Relaxed point defects in Cu2MgSnSe4 (I-42m)

Each is one defect in a periodic cell, named by the atoms that it adds and removes. Nearby atoms may have rearranged, and its site needn't be the most stable one. Unless it was free, the lattice is the bulk crystal's, which may come from another functional.

One Se vacancy (Cu12Mg6Se23Sn6, charge -2), relaxed in r2SCAN:
47
Lattice="2.8996 -8.6989 -5.7113 2.8996 8.6989 -5.7113 8.6989 -2.8996 5.7113" pbc="T T T"
Se 7.096 -1.273 -9.738
Cu 5.769 -2.841 -8.447
Se 7.274 -4.338 -7.281
Se 10.156 -1.53 -7.251
Se 4.261 4.345 -7.245
Se 4.448 -1.365 -7.082
Sn 6.174 0.368 -5.941
Sn 5.78 -5.817 -5.759
Mg 8.631 2.832 -5.789
Mg 8.661 -2.878 -5.663
Mg 2.94 -2.849 -5.702
Mg 2.898 2.855 -5.664
Sn 11.642 -0.022 -5.575
Sn 5.755 5.836 -5.582
Se 7.311 -7.222 -4.155
Se 7.193 -1.411 -4.199
Se 4.397 1.405 -4.21
Se 9.962 1.501 -4.15
Se 7.305 4.187 -4.161
Se 4.353 -4.347 -4.127
Se 10.174 -4.303 -4.112
Se 13.202 -1.633 -4.029
Cu 6.157 -8.993 -3.196
Cu 2.583 -5.498 -3.174
Cu 2.928 -0.046 -2.977
Cu 5.782 -2.848 -2.88
Cu 5.767 2.848 -2.852
Cu 11.51 2.85 -2.886
Cu 8.669 5.73 -2.904
Cu 8.749 -5.78 -2.811
Cu 8.635 -0.046 -2.845
Cu 11.653 -2.942 -2.707
Se 1.459 1.423 -1.663
Se 10.198 -7.22 -1.55
Se 7.165 -4.399 -1.617
Se 4.33 -1.444 -1.581
Se 10.143 -1.449 -1.556
Se 7.234 1.436 -1.52
Se 10.137 4.34 -1.54
Sn 8.662 -2.941 -0.011
Mg 5.784 -0.04 -0.016
Sn 8.685 2.904 0.034
Se 10.102 -4.41 1.581
Se 7.216 -1.457 1.574
Se 10.179 1.489 1.589
Cu 8.683 0.022 2.828
Mg 8.723 -2.878 5.649

One Sn vacancy (Cu12Mg6Se24Sn5, charge -4), relaxed in r2SCAN:
47
Lattice="2.8996 -8.6989 -5.7113 2.8996 8.6989 -5.7113 8.6989 -2.8996 5.7113" pbc="T T T"
Mg 5.785 0.002 -11.303
Cu 5.683 -2.859 -8.456
Se 7.26 -4.337 -7.276
Se 10.139 -1.44 -7.281
Se 4.361 4.325 -7.26
Se 4.46 -1.319 -7.178
Se 7.184 1.365 -7.201
Mg 3.029 -2.75 -5.804
Mg 8.582 2.766 -5.763
Sn 5.789 -5.75 -5.723
Mg 8.568 -2.778 -5.62
Mg 3.009 2.784 -5.602
Se 7.138 -1.345 -4.253
Se 7.272 -7.268 -4.228
Se 4.331 -4.322 -4.167
Se 10.124 -4.299 -4.178
Se 4.431 1.347 -4.238
Se 13.02 -1.415 -4.086
Se 10.146 1.435 -4.134
Se 7.247 4.336 -4.142
Se 4.359 7.223 -4.087
Cu 5.941 -2.894 -2.956
Cu 8.685 -5.786 -2.888
Cu 8.655 -0.137 -2.931
Cu 2.939 0.108 -2.913
Cu 5.688 2.847 -2.945
Cu 5.753 -8.604 -2.813
Cu 3.015 -5.849 -2.792
Cu 11.65 -2.986 -2.776
Cu 11.619 2.884 -2.848
Cu 8.691 5.805 -2.849
Se 7.28 1.464 -1.657
Se 10.169 -7.196 -1.556
Se 4.347 -1.493 -1.639
Se 7.213 -4.406 -1.521
Se 10.173 -1.45 -1.543
Se 1.406 1.433 -1.508
Se 10.164 4.354 -1.515
Mg 5.806 0.004 -0.133
Sn 8.707 -8.689 -0.007
Sn 2.904 -2.885 0
Sn 8.715 -2.922 -0.034
Sn 8.655 2.875 0.02
Se 7.232 -1.433 1.519
Se 10.174 1.44 1.541
Se 10.151 -4.341 1.577
Cu 8.693 0.016 2.853

One Sn vacancy (Cu12Mg6Se24Sn5, charge -3, atomic moments summing to 0.8 μB), relaxed in r2SCAN:
47
Lattice="2.8996 -8.6989 -5.7113 2.8996 8.6989 -5.7113 8.6989 -2.8996 5.7113" pbc="T T T"
Mg 5.792 0.005 -11.319
Cu 5.658 -2.85 -8.481
Se 7.236 -4.325 -7.298
Se 10.138 -1.424 -7.289
Se 4.375 4.322 -7.272
Se 4.453 -1.324 -7.165
Se 7.162 1.339 -7.167
Mg 3.013 -2.774 -5.808
Mg 8.58 2.775 -5.775
Sn 5.792 -5.763 -5.727
Mg 8.569 -2.765 -5.658
Sn 5.789 5.803 -5.696
Mg 3.023 2.773 -5.645
Se 7.269 -7.259 -4.221
Se 4.336 -4.337 -4.172
Se 10.118 -4.294 -4.186
Se 7.142 -1.356 -4.216
Se 4.435 1.358 -4.198
Se 13.031 -1.412 -4.093
Se 10.149 1.444 -4.142
Se 7.249 4.339 -4.14
Se 4.359 7.233 -4.087
Cu 8.688 -5.779 -2.888
Cu 5.917 -2.894 -2.945
Cu 8.656 -0.127 -2.927
Cu 2.947 0.098 -2.895
Cu 5.697 2.851 -2.912
Cu 5.746 -8.583 -2.81
Cu 3.036 -5.86 -2.782
Cu 11.657 -2.994 -2.785
Cu 8.691 5.81 -2.848
Se 10.157 -7.205 -1.563
Se 4.336 -1.503 -1.61
Se 10.17 -1.465 -1.566
Se 7.293 1.472 -1.623
Se 7.214 -4.396 -1.537
Se 1.414 1.438 -1.53
Se 10.169 4.358 -1.528
Mg 5.805 0 -0.112
Sn 8.707 -8.691 -0.004
Sn 8.708 -2.926 -0.029
Sn 8.677 2.897 0.022
Se 7.24 -1.437 1.522
Se 10.176 1.426 1.524
Se 10.153 -4.342 1.569
Cu 8.725 -5.816 2.864
Cu 8.69 0.022 2.851

One interstitial Se atom (Cu12Mg6Se25Sn6, charge -2), loosely relaxed in r2SCAN:
49
Lattice="2.8996 -8.6989 -5.7113 2.8996 8.6989 -5.7113 8.6989 -2.8996 5.7113" pbc="T T T"
Cu 5.806 -3.044 -8.552
Cu 5.849 2.799 -8.583
Cu 8.683 -0.058 -8.541
Se 4.345 -1.498 -7.38
Se 7.24 -4.47 -7.251
Se 10.198 -1.462 -7.29
Se 4.503 4.392 -7.348
Se 7.249 1.374 -7.209
Mg 8.759 -3.01 -5.788
Mg 2.945 -2.935 -5.778
Sn 5.724 -0.092 -5.694
Sn 11.65 -0.067 -5.693
Sn 5.837 -5.835 -5.607
Mg 14.419 -3.062 -5.607
Mg 8.612 2.802 -5.55
Se 11.256 -6.112 -4.253
Se 7.222 -1.626 -4.264
Se 4.187 1.441 -4.31
Se 4.355 -4.344 -4.108
Se 13.009 -1.548 -4.068
Se 10.218 1.383 -4.135
Se 7.179 4.389 -4.135
Se 4.352 7.156 -4.076
Se 7.263 -7.248 -4.004
Se 9.643 -4.109 -3.715
Cu 8.682 -0.137 -3.097
Cu 5.659 2.83 -3.025
Cu 11.468 -2.883 -2.755
Cu 5.723 -2.824 -2.761
Cu 2.974 -0.02 -2.774
Cu 8.427 -5.797 -2.467
Se 7.183 1.312 -1.941
Se 10.386 4.303 -1.72
Se 10.156 -7.313 -1.543
Se 10.052 -1.365 -1.549
Se 4.533 -1.237 -1.404
Se 7.042 -4.286 -1.292
Se 1.499 1.283 -1.323
Sn 7.942 3.654 -0.881
Mg 11.619 0.089 -0.194
Sn 2.983 -2.777 -0.048
Sn 8.71 -2.849 0.062
Mg 6.242 0.449 0.218
Se 10.28 -4.322 1.497
Se 7.305 -1.405 1.64
Se 10.397 1.066 1.707
Cu 8.874 -5.858 2.697
Cu 5.883 -2.943 2.839
Cu 8.843 -0.221 3.048

One interstitial Se atom (Cu12Mg6Se25Sn6, charge -1, atomic moments summing to 0.7 μB), loosely relaxed in r2SCAN:
49
Lattice="2.8996 -8.6989 -5.7113 2.8996 8.6989 -5.7113 8.6989 -2.8996 5.7113" pbc="T T T"
Mg 5.743 -0.127 -11.288
Cu 8.681 -0.056 -8.557
Cu 5.867 -3.069 -8.507
Se 4.33 -1.513 -7.41
Se 10.174 -1.46 -7.273
Se 4.494 4.398 -7.343
Se 7.314 -4.487 -7.231
Se 7.242 1.387 -7.246
Mg 2.941 -2.932 -5.766
Mg 8.602 -2.838 -5.773
Sn 5.679 -0.047 -5.761
Sn 11.618 -0.049 -5.677
Sn 5.852 -5.835 -5.612
Mg 8.632 2.834 -5.625
Se 4.174 1.433 -4.321
Se 11.439 -6.262 -4.206
Se 7.13 -1.479 -4.219
Se 7.193 4.364 -4.157
Se 4.373 -4.336 -4.123
Se 13.006 -1.505 -4.072
Se 10.185 1.416 -4.14
Se 4.35 7.146 -4.065
Se 7.267 -7.255 -4.01
Se 9.699 -4.074 -3.903
Cu 5.669 2.82 -3.09
Cu 8.644 -0.051 -3.016
Cu 2.956 -5.868 -2.887
Cu 11.455 -2.892 -2.822
Cu 5.726 -2.843 -2.759
Cu 2.98 -0.026 -2.775
Cu 8.723 5.681 -2.772
Cu 8.535 -5.765 -2.606
Se 7.154 1.398 -1.86
Se 10.395 4.294 -1.668
Se 10.027 -1.396 -1.581
Se 10.145 -7.319 -1.519
Se 7.123 -4.299 -1.384
Se 4.511 -1.273 -1.411
Se 1.519 1.277 -1.322
Sn 8.031 3.622 -0.708
Mg 11.603 0.067 -0.231
Sn 2.97 -2.79 -0.032
Sn 8.697 -2.86 0.072
Mg 6.157 0.331 0.202
Se 10.271 -4.314 1.51
Se 7.263 -1.463 1.673
Se 10.465 0.991 1.776
Cu 8.874 -5.855 2.689
Cu 8.785 -0.256 3.086

One interstitial Mg atom (Cu12Mg7Se24Sn6, charge +1, atomic moments summing to 0.7 μB), relaxed in r2SCAN:
49
Lattice="2.8996 -8.6989 -5.7113 2.8996 8.6989 -5.7113 8.6989 -2.8996 5.7113" pbc="T T T"
Cu 8.658 0.003 -8.578
Cu 5.812 2.881 -8.566
Cu 5.853 -2.848 -8.477
Se 7.282 -4.337 -7.263
Se 4.328 -1.439 -7.27
Se 10.119 -1.419 -7.288
Se 7.225 1.428 -7.265
Se 4.36 4.336 -7.306
Mg 2.936 -8.637 -5.712
Sn 5.794 -5.761 -5.727
Mg 8.669 -2.838 -5.699
Sn 5.802 -0.025 -5.691
Sn 11.584 -0.001 -5.713
Mg 8.647 2.841 -5.665
Sn 5.761 5.783 -5.701
Mg 3.115 2.897 -5.638
Se 4.333 -4.358 -4.155
Se 4.328 7.254 -4.151
Se 7.187 -7.226 -4.131
Se 7.234 -1.456 -4.112
Se 13.045 -1.431 -4.145
Se 4.378 1.388 -4.081
Se 10.145 1.434 -4.117
Se 7.258 4.375 -4.139
Se 9.971 -4.178 -3.987
Cu 5.783 -2.925 -2.882
Cu 11.643 -2.89 -2.89
Cu 5.762 2.955 -2.923
Cu 8.646 -5.81 -2.834
Cu 2.865 -0.015 -2.818
Cu 8.664 0.012 -2.832
Cu 8.641 5.818 -2.797
Se 10.305 4.517 -1.713
Se 10.122 -7.254 -1.586
Se 7.149 -4.41 -1.571
Se 4.291 -1.519 -1.6
Se 1.464 1.479 -1.576
Se 7.189 1.467 -1.504
Se 10.133 -1.447 -1.439
Mg 5.559 0.021 -0.055
Mg 11.61 -5.84 -0.034
Sn 8.666 -3.113 0.006
Mg 8.698 0.12 0.016
Sn 8.714 3.28 0.033
Se 7.231 -1.427 1.462
Se 10.2 -4.398 1.572
Se 10.228 1.442 1.556
Cu 8.715 -5.817 2.835
Cu 8.702 0.017 2.857

One interstitial Sn atom (Cu12Mg6Se24Sn7, charge +2), loosely relaxed in r2SCAN:
49
Lattice="2.8996 -8.6989 -5.7113 2.8996 8.6989 -5.7113 8.6989 -2.8996 5.7113" pbc="T T T"
Cu 5.783 -2.891 -8.505
Cu 8.552 0.063 -8.414
Se 4.258 4.257 -7.374
Se 7.245 -4.341 -7.257
Se 4.374 -1.413 -7.273
Se 7.201 1.543 -7.209
Se 10.131 -1.464 -7.012
Sn 5.666 5.719 -5.883
Sn 5.733 -5.758 -5.755
Mg 2.941 -8.615 -5.685
Mg 2.928 -2.883 -5.74
Sn 5.788 0.016 -5.685
Mg 8.599 -3.001 -5.554
Se 7.288 -7.129 -4.197
Se 4.333 -4.341 -4.154
Se 7.18 4.328 -4.157
Se 10.196 -4.351 -4.096
Se 13.045 -1.467 -4.122
Se 7.229 -1.41 -4.106
Se 4.357 1.472 -4.133
Se 10.147 1.451 -4.149
Se 4.302 7.23 -4.132
Cu 2.887 -5.8 -2.906
Cu 5.804 -2.905 -2.902
Cu 2.93 -0.012 -2.888
Cu 8.745 -0.038 -2.871
Cu 8.729 -5.763 -2.818
Cu 11.613 -2.892 -2.82
Cu 5.756 2.906 -2.82
Cu 8.787 5.625 -2.725
Se 7.403 1.579 -1.687
Se 10.174 -7.247 -1.598
Se 7.243 -4.339 -1.587
Se 4.357 -1.473 -1.644
Se 10.162 -1.452 -1.573
Se 1.475 1.432 -1.601
Se 10.289 4.322 -1.499
Mg 5.959 0.166 -0.243
Sn 8.769 -2.962 -0.051
Mg 5.846 -5.766 0.019
Mg 11.563 -0.027 0.033
Sn 8.753 2.942 0.04
Sn 8.803 -8.607 0.076
Se 7.381 -1.435 1.514
Se 10.18 -4.368 1.553
Se 10.179 1.476 1.582
Sn 4.477 -1.346 1.677
Cu 8.712 -5.809 2.788
Cu 8.753 0.027 2.874

One interstitial Sn atom (Cu12Mg6Se24Sn7, charge +1, atomic moments summing to 0.7 μB), relaxed in r2SCAN:
49
Lattice="2.8996 -8.6989 -5.7113 2.8996 8.6989 -5.7113 8.6989 -2.8996 5.7113" pbc="T T T"
Se 7.152 -1.377 -9.76
Cu 5.787 -2.866 -8.471
Cu 8.596 0.11 -8.395
Se 4.109 4.098 -7.496
Se 7.258 -4.334 -7.252
Se 4.348 -1.408 -7.225
Se 7.188 1.571 -7.213
Se 10.151 -1.434 -7.057
Sn 5.563 5.639 -6.012
Mg 2.973 -8.629 -5.702
Sn 5.773 -5.761 -5.727
Mg 2.934 -2.88 -5.68
Sn 5.802 0.034 -5.679
Mg 8.656 -2.969 -5.603
Se 7.299 -7.157 -4.169
Se 13.025 -1.519 -4.175
Se 10.096 1.453 -4.194
Se 4.358 -4.348 -4.122
Se 10.197 -4.35 -4.106
Se 7.272 -1.409 -4.143
Se 4.382 1.502 -4.128
Se 7.256 4.306 -4.112
Cu 2.867 -5.84 -2.97
Cu 5.851 -2.889 -2.906
Cu 2.959 0.004 -2.887
Cu 8.757 -5.786 -2.809
Cu 11.598 -2.891 -2.802
Cu 8.734 -0.019 -2.849
Cu 5.797 2.927 -2.806
Cu 8.789 5.699 -2.707
Se 4.456 -1.402 -1.679
Se 10.204 -7.241 -1.56
Se 7.272 -4.342 -1.594
Se 1.505 1.451 -1.592
Se 7.398 1.568 -1.629
Se 10.141 -1.454 -1.55
Se 10.294 4.332 -1.51
Mg 5.98 0.132 -0.181
Mg 5.827 -5.73 -0.001
Sn 8.75 -2.957 -0.023
Sn 8.779 2.95 0.043
Sn 8.792 -8.607 0.081
Mg 11.542 -0.041 0.053
Sn 4.307 -1.462 1.547
Se 7.35 -1.446 1.54
Se 10.173 -4.355 1.589
Se 10.184 1.486 1.608
Cu 8.673 -5.822 2.757
Cu 8.748 0.014 2.877

Se in place of one Mg atom (Cu12Mg5Se25Sn6, charge +2), relaxed in r2SCAN:
48
Lattice="2.8996 -8.6989 -5.7113 2.8996 8.6989 -5.7113 8.6989 -2.8996 5.7113" pbc="T T T"
Cu 5.787 -2.917 -8.476
Cu 8.722 -0.04 -8.536
Cu 5.774 2.905 -8.504
Se 7.238 -4.4 -7.268
Se 10.169 -1.494 -7.278
Se 4.333 -1.444 -7.255
Se 7.239 1.424 -7.258
Se 4.327 4.366 -7.257
Sn 5.78 -5.805 -5.67
Mg 8.673 -2.913 -5.696
Sn 5.794 -0.017 -5.69
Mg 2.896 2.875 -5.702
Mg 8.7 2.897 -5.709
Se 7.236 -7.268 -4.143
Se 4.326 -4.363 -4.126
Se 10.156 -4.34 -4.136
Se 7.231 -1.458 -4.133
Se 10.152 1.428 -4.135
Se 4.372 1.464 -4.138
Se 7.228 4.349 -4.141
Se 12.998 -1.398 -4.027
Se 4.363 7.186 -4.001
Cu 8.684 -5.796 -2.871
Cu 5.781 -2.905 -2.851
Cu 2.915 0.004 -2.902
Cu 8.664 0.008 -2.873
Cu 11.584 -2.879 -2.821
Cu 5.827 2.891 -2.839
Se 1.471 1.487 -1.727
Se 10.172 4.339 -1.69
Se 10.148 -7.25 -1.598
Se 7.237 -4.36 -1.584
Se 4.343 -1.438 -1.579
Se 10.13 -1.431 -1.577
Se 7.291 1.482 -1.577
Se 11.604 -11.559 -0.019
Sn 8.687 -8.674 -0.044
Mg 11.595 -5.82 0.001
Sn 2.913 -2.886 -0.011
Sn 8.697 -2.917 -0.043
Mg 5.814 0.019 -0.018
Sn 8.705 2.909 0.031
Se 10.154 -4.339 1.53
Se 7.264 -1.459 1.522
Se 10.179 1.465 1.57
Cu 8.72 -5.805 2.795
Cu 5.806 -2.921 2.804
Cu 8.684 0.021 2.797

Se in place of one Mg atom (Cu12Mg5Se25Sn6, charge -2), loosely relaxed in r2SCAN:
48
Lattice="2.8996 -8.6989 -5.7113 2.8996 8.6989 -5.7113 8.6989 -2.8996 5.7113" pbc="T T T"
Cu 5.91 -2.882 -8.623
Cu 8.661 -0.111 -8.636
Se 10.041 -1.567 -7.349
Se 7.27 -4.335 -7.247
Se 4.375 -1.525 -7.242
Se 7.335 1.362 -7.226
Se 4.405 4.372 -7.247
Sn 5.776 -5.851 -5.779
Se 13.143 -2.922 -5.68
Sn 11.731 -0.421 -5.705
Sn 5.776 -0.004 -5.69
Sn 5.771 5.874 -5.659
Mg 8.67 -2.909 -5.633
Mg 8.759 2.808 -5.647
Se 10.238 1.28 -4.261
Se 4.284 7.313 -4.265
Se 7.181 4.256 -4.241
Se 7.206 -7.265 -4.137
Se 4.399 -4.361 -4.143
Se 7.249 -1.399 -4.089
Se 4.329 1.475 -4.147
Se 10.054 -4.37 -4.018
Se 12.935 -1.317 -3.582
Cu 8.569 5.726 -2.976
Cu 8.661 -5.894 -2.761
Cu 5.821 -2.898 -2.824
Cu 2.905 0.07 -2.789
Cu 8.69 0.119 -2.813
Cu 5.806 2.861 -2.801
Cu 3.081 -5.756 -2.697
Cu 11.449 -2.98 -2.615
Se 10.127 4.112 -2.076
Se 10.117 -7.393 -1.506
Se 7.236 -4.374 -1.508
Se 4.377 -1.432 -1.538
Se 10.042 -1.415 -1.454
Se 1.422 1.438 -1.544
Se 7.29 1.539 -1.45
Mg 11.58 -5.896 -0.013
Mg 5.828 0.054 0.017
Mg 11.577 0.07 0.018
Sn 8.835 3.228 -0.024
Sn 8.64 -2.902 0.085
Se 10.243 -4.324 1.527
Se 10.139 1.567 1.528
Se 7.221 -1.418 1.621
Cu 8.874 -5.985 2.596
Cu 8.808 0.036 2.846

Cu in place of one Se atom (Cu13Mg6Se23Sn6, charge +1), relaxed in r2SCAN:
48
Lattice="2.8996 -8.6989 -5.7113 2.8996 8.6989 -5.7113 8.6989 -2.8996 5.7113" pbc="T T T"
Se 7.125 -1.415 -9.772
Cu 5.711 -2.929 -8.456
Cu 6.577 0.731 -8.466
Se 7.224 -4.39 -7.27
Se 10.133 -1.508 -7.216
Se 4.336 4.373 -7.237
Se 4.263 -1.545 -7.147
Sn 5.934 0.142 -6.033
Sn 5.788 -5.839 -5.724
Sn 11.607 -0.015 -5.707
Mg 2.892 2.89 -5.671
Mg 2.879 -2.95 -5.566
Mg 8.619 -2.936 -5.645
Se 4.41 1.4 -4.283
Se 7.166 -1.378 -4.247
Se 7.276 -7.219 -4.1
Se 10.131 -4.356 -4.12
Se 13.053 -1.576 -4.09
Se 10.139 1.367 -4.096
Se 7.133 4.37 -4.102
Se 4.41 -4.42 -4.043
Cu 6.019 -8.907 -3.076
Cu 2.707 -5.662 -3.034
Cu 2.959 0.014 -2.959
Cu 5.829 -2.826 -2.868
Cu 8.602 -0.058 -2.865
Cu 5.717 2.821 -2.868
Cu 8.667 5.784 -2.88
Cu 8.746 -5.793 -2.761
Cu 11.562 2.871 -2.844
Cu 11.581 -2.984 -2.74
Se 7.279 -4.286 -1.562
Se 4.365 -1.404 -1.605
Se 10.162 -1.413 -1.595
Se 1.477 1.413 -1.608
Se 7.225 1.45 -1.583
Se 10.094 4.314 -1.572
Se 10.178 -7.278 -1.523
Sn 2.912 -2.82 -0.02
Sn 8.761 -2.826 -0.006
Mg 5.813 0.016 0.009
Sn 8.65 2.877 0.022
Mg 6.171 -5.394 0.407
Se 10.091 -4.339 1.604
Se 7.24 -1.455 1.573
Se 10.131 1.45 1.567
Cu 8.71 -0.016 2.861
Mg 8.68 -2.917 5.629

Cu in place of one Se atom (Cu13Mg6Se23Sn6, charge -1), relaxed in r2SCAN:
48
Lattice="2.8996 -8.6989 -5.7113 2.8996 8.6989 -5.7113 8.6989 -2.8996 5.7113" pbc="T T T"
Se 7.033 -1.107 -9.566
Cu 5.751 -2.834 -8.398
Cu 6.72 0.949 -8.187
Se 7.302 -4.331 -7.302
Se 10.22 -1.513 -7.269
Se 4.279 4.415 -7.225
Se 4.313 -1.483 -7.018
Mg 8.471 2.687 -6.118
Sn 5.98 0.203 -5.855
Sn 5.845 -5.803 -5.754
Mg 8.715 -2.868 -5.697
Mg 2.898 2.895 -5.681
Mg 2.844 -2.951 -5.58
Sn 11.607 -0.023 -5.492
Sn 5.786 5.839 -5.46
Se 9.912 1.597 -4.276
Se 7.418 4.114 -4.268
Se 7.25 -1.387 -4.202
Se 4.392 1.44 -4.18
Se 7.355 -7.19 -4.144
Se 4.442 -4.373 -4.073
Se 10.21 -4.274 -4.104
Se 13.31 -1.623 -3.905
Cu 6.11 -8.811 -3.02
Cu 2.765 -5.524 -2.937
Cu 5.849 -2.815 -2.876
Cu 2.957 -0.043 -2.898
Cu 8.694 0.039 -2.881
Cu 5.843 2.9 -2.893
Cu 11.479 2.851 -2.909
Cu 8.693 5.699 -2.942
Cu 8.796 -5.745 -2.81
Cu 11.66 -2.92 -2.667
Se 7.22 -4.361 -1.628
Se 10.127 -1.426 -1.561
Se 1.499 1.454 -1.628
Se 10.145 -7.272 -1.494
Se 4.34 -1.481 -1.536
Se 7.255 1.458 -1.51
Se 10.148 4.345 -1.525
Sn 8.676 -2.932 -0.011
Mg 5.819 -0.052 -0.021
Sn 8.7 2.913 0.051
Se 10.087 -4.354 1.623
Se 7.262 -1.463 1.578
Se 10.184 1.5 1.612
Cu 8.692 0.032 2.86
Mg 8.727 -2.858 5.652

Cu in place of one Se atom (Cu13Mg6Se23Sn6, charge -3), relaxed in r2SCAN:
48
Lattice="2.8996 -8.6989 -5.7113 2.8996 8.6989 -5.7113 8.6989 -2.8996 5.7113" pbc="T T T"
Mg 5.795 0.033 -11.373
Se 7.078 -1.08 -9.507
Cu 5.707 -2.837 -8.474
Cu 6.842 1.005 -8.088
Se 7.278 -4.332 -7.367
Se 10.198 -1.516 -7.298
Se 4.329 4.435 -7.228
Se 4.135 -1.595 -7.131
Sn 5.842 0.067 -5.883
Sn 5.812 -5.774 -5.769
Mg 8.66 -2.86 -5.741
Mg 2.94 2.897 -5.711
Sn 11.543 -0.062 -5.435
Sn 5.786 5.788 -5.341
Se 9.828 1.638 -4.355
Se 7.407 -7.171 -4.263
Se 7.477 3.984 -4.339
Se 4.431 -4.253 -4.186
Se 10.176 -4.266 -4.167
Se 7.232 -1.477 -4.161
Se 4.279 1.407 -4.142
Se 13.367 -1.507 -3.849
Cu 8.703 0.026 -2.957
Cu 5.816 2.878 -2.964
Cu 8.644 5.63 -2.962
Cu 11.438 2.805 -2.931
Cu 6.141 -8.555 -2.825
Cu 8.787 -5.754 -2.835
Cu 5.846 -2.871 -2.781
Cu 11.664 -2.887 -2.78
Cu 2.902 -0.083 -2.821
Cu 3.05 -5.503 -2.73
Se 7.242 -4.416 -1.576
Se 10.156 -1.389 -1.599
Se 1.43 1.43 -1.576
Se 7.245 1.433 -1.566
Se 10.065 -7.34 -1.507
Se 4.295 -1.533 -1.488
Se 10.156 4.34 -1.509
Mg 5.417 -6.191 -0.762
Sn 8.695 -2.924 -0.054
Mg 5.817 -0.076 -0.073
Sn 8.666 2.892 0.017
Mg 11.431 -5.889 0.07
Se 10.055 -4.368 1.621
Se 7.228 -1.497 1.551
Se 10.149 1.453 1.562
Cu 8.653 -0.003 2.857

Cu in place of one Se atom (Cu13Mg6Se23Sn6, charge -2, atomic moments summing to 0.6 μB), relaxed in r2SCAN:
48
Lattice="2.8996 -8.6989 -5.7113 2.8996 8.6989 -5.7113 8.6989 -2.8996 5.7113" pbc="T T T"
Se 7.061 -1.096 -9.534
Cu 5.724 -2.844 -8.454
Cu 6.832 0.991 -8.121
Se 7.28 -4.343 -7.342
Se 10.218 -1.536 -7.27
Se 4.296 4.431 -7.23
Se 4.215 -1.555 -7.081
Mg 8.346 2.562 -6.37
Sn 5.892 0.119 -5.879
Sn 5.819 -5.795 -5.762
Mg 2.906 -8.671 -5.713
Mg 8.675 -2.875 -5.722
Mg 2.907 2.892 -5.714
Sn 11.568 -0.048 -5.439
Sn 5.788 5.805 -5.394
Se 9.838 1.631 -4.347
Se 7.451 4.017 -4.335
Se 7.374 -7.183 -4.2
Se 7.228 -1.431 -4.191
Se 4.321 1.413 -4.175
Se 4.428 -4.311 -4.138
Se 10.181 -4.287 -4.14
Se 13.354 -1.574 -3.862
Cu 5.82 2.883 -2.95
Cu 8.652 5.64 -2.965
Cu 6.135 -8.716 -2.924
Cu 2.916 -0.062 -2.863
Cu 8.69 0.041 -2.935
Cu 11.444 2.819 -2.94
Cu 8.782 -5.751 -2.806
Cu 2.917 -5.522 -2.809
Cu 5.83 -2.834 -2.843
Cu 11.656 -2.916 -2.739
Se 7.218 -4.375 -1.612
Se 10.128 -1.418 -1.598
Se 1.453 1.438 -1.6
Se 10.089 -7.32 -1.495
Se 4.303 -1.508 -1.512
Se 7.233 1.439 -1.545
Se 10.147 4.334 -1.523
Sn 8.671 -2.928 -0.039
Mg 5.804 -0.067 -0.047
Sn 8.672 2.895 0.023
Mg 11.472 -5.877 0.096
Se 10.058 -4.361 1.613
Se 7.228 -1.489 1.563
Se 10.153 1.465 1.579
Cu 8.659 0.007 2.859

Cu in place of one Mg atom (Cu13Mg5Se24Sn6, charge -1), relaxed in r2SCAN:
48
Lattice="2.8996 -8.6989 -5.7113 2.8996 8.6989 -5.7113 8.6989 -2.8996 5.7113" pbc="T T T"
Cu 5.826 -2.872 -8.595
Cu 8.656 -0.049 -8.586
Cu 5.766 2.866 -8.59
Se 7.232 -4.36 -7.283
Se 4.344 -1.459 -7.275
Se 10.142 -1.455 -7.284
Se 7.245 1.444 -7.271
Se 4.355 4.346 -7.283
Sn 5.752 -5.84 -5.746
Mg 8.695 -2.912 -5.719
Sn 11.631 -0.05 -5.685
Sn 5.782 0.002 -5.713
Mg 2.9 2.91 -5.712
Mg 8.695 2.899 -5.697
Sn 5.747 5.842 -5.682
Se 10.158 -4.352 -4.155
Se 13.135 -1.53 -4.225
Se 7.243 -1.447 -4.151
Se 4.256 7.33 -4.22
Se 7.224 -7.253 -4.149
Se 4.348 -4.363 -4.15
Se 4.335 1.446 -4.131
Se 10.171 1.455 -4.144
Se 7.244 4.369 -4.146
Cu 8.699 -5.814 -2.866
Cu 5.789 -2.901 -2.852
Cu 11.645 -2.875 -2.897
Cu 8.706 0.007 -2.86
Cu 5.809 2.901 -2.857
Cu 2.85 0.031 -2.812
Cu 11.575 2.934 -2.82
Cu 8.726 5.766 -2.824
Se 10.145 -7.272 -1.567
Se 7.252 -4.354 -1.57
Se 10.166 -1.461 -1.582
Se 4.339 -1.448 -1.556
Se 7.264 1.459 -1.555
Se 1.358 1.375 -1.498
Se 10.239 4.432 -1.497
Mg 11.59 -5.817 0
Sn 8.702 -2.896 -0.006
Mg 5.795 0.01 0.006
Sn 8.749 2.947 -0.03
Se 10.149 -4.348 1.56
Se 7.248 -1.453 1.562
Se 10.144 1.453 1.566
Cu 8.736 -0.035 2.864
Cu 8.703 -2.895 5.698
